Relaxed surfaces of Cu2CdSiS4 (P21/m)

Miller indices refer to the conventional cell with roughly a = 6.6 Å, b = 7.5 Å, c = 6.3 Å, beta = 90.5°. A slab's termination, or an adsorbate's site, needn't be the most stable one. Unless it was free, the lattice is the bulk crystal's, which may come from another functional.

A (100) slab (4 Cd, 8 Cu, 16 S and 4 Si atoms), relaxed in r2SCAN+rVV10:
32
Lattice="6.1869 0 0 0 7.6501 0 0 0 25.5093" pbc="T T F"
S 1.613 0.213 7.146
S 1.613 3.612 7.146
Cu 3.633 0.078 8.083
S 4.876 1.913 8.099
Cu 3.633 3.747 8.083
Si 0.864 1.913 8.183
Cd 0.799 5.738 8.207
S 4.402 5.738 8.711
S 1.41 1.913 10.289
Cd 5.045 1.913 10.721
S 0.937 5.738 10.795
Si 4.978 5.738 10.793
Cu 1.925 0.012 11.39
Cu 1.925 3.813 11.39
S 4.188 4.029 11.8
S 4.188 7.446 11.8
S 1.371 0.204 13.71
S 1.371 3.621 13.71
Cu 3.635 3.837 14.119
Cu 3.635 7.638 14.119
Si 0.581 1.913 14.717
S 4.622 1.913 14.714
Cd 0.514 5.738 14.788
S 4.15 5.738 15.221
S 1.157 1.913 16.798
Cd 4.76 1.913 17.302
Si 4.695 5.738 17.326
Cu 1.926 3.903 17.427
S 0.684 5.738 17.411
Cu 1.926 7.573 17.427
S 3.946 4.038 18.363
S 3.946 7.437 18.363

A (100) slab with CdS4Si beyond the crystal's formula (8 Cd, 14 Cu, 32 S and 8 Si atoms), relaxed in r2SCAN+rVV10:
62
Lattice="7.6501 0 0 0 12.3738 0 0 0 25.5093" pbc="T T F"
S 0.248 4.436 7.139
S 3.672 4.509 7.149
S 0.313 10.758 7.133
S 3.666 10.653 7.297
S 1.721 7.417 7.952
Cu 0.139 2.447 8.117
Cu 3.84 2.519 8.112
Si 1.942 5.301 8.127
Cd 5.815 5.502 8.085
Cu 3.617 8.519 8.087
Si 1.927 11.442 8.221
S 2.01 1.276 8.252
Cd 5.877 11.337 8.286
S 5.797 1.669 8.723
S 5.736 8.033 8.65
S 1.932 4.821 10.263
S 1.904 10.944 10.37
Cd 1.862 7.45 10.501
S 5.74 5.269 10.712
Si 5.692 7.43 10.681
Cd 1.939 1.095 10.843
Si 5.763 1.198 10.823
S 5.744 11.428 10.882
Cu 0.021 4.308 11.336
Cu 3.832 4.269 11.317
Cu 0.014 10.447 11.492
Cu 3.812 10.456 11.47
S 3.98 8.16 11.741
S 7.414 8.164 11.733
S 4.067 2.026 11.828
S 7.459 2.035 11.821
S 0.191 4.779 13.688
S 3.584 4.788 13.681
S 0.236 11.025 13.777
S 3.67 11.028 13.768
Cu 3.838 8.732 14.039
Cu 7.636 8.741 14.017
Cu 3.818 2.546 14.192
Cu 7.63 2.506 14.173
S 1.906 7.761 14.628
Si 1.887 5.617 14.687
Cd 5.711 5.719 14.666
S 1.91 1.546 14.798
Si 1.958 11.758 14.828
Cd 5.788 11.739 15.008
S 5.747 8.244 15.139
S 5.718 1.994 15.246
S 1.853 5.145 16.786
S 1.914 11.155 16.859
Cd 1.773 7.851 17.223
S 5.64 5.539 17.258
Si 5.723 7.746 17.289
Cd 1.835 1.312 17.424
Si 5.708 1.514 17.383
Cu 3.81 4.295 17.397
Cu 7.511 4.367 17.392
Cu 4.033 10.669 17.422
S 5.929 11.771 17.557
S 3.984 8.535 18.213
S 3.978 2.306 18.36
S 7.402 2.379 18.37
S 7.337 8.431 18.376
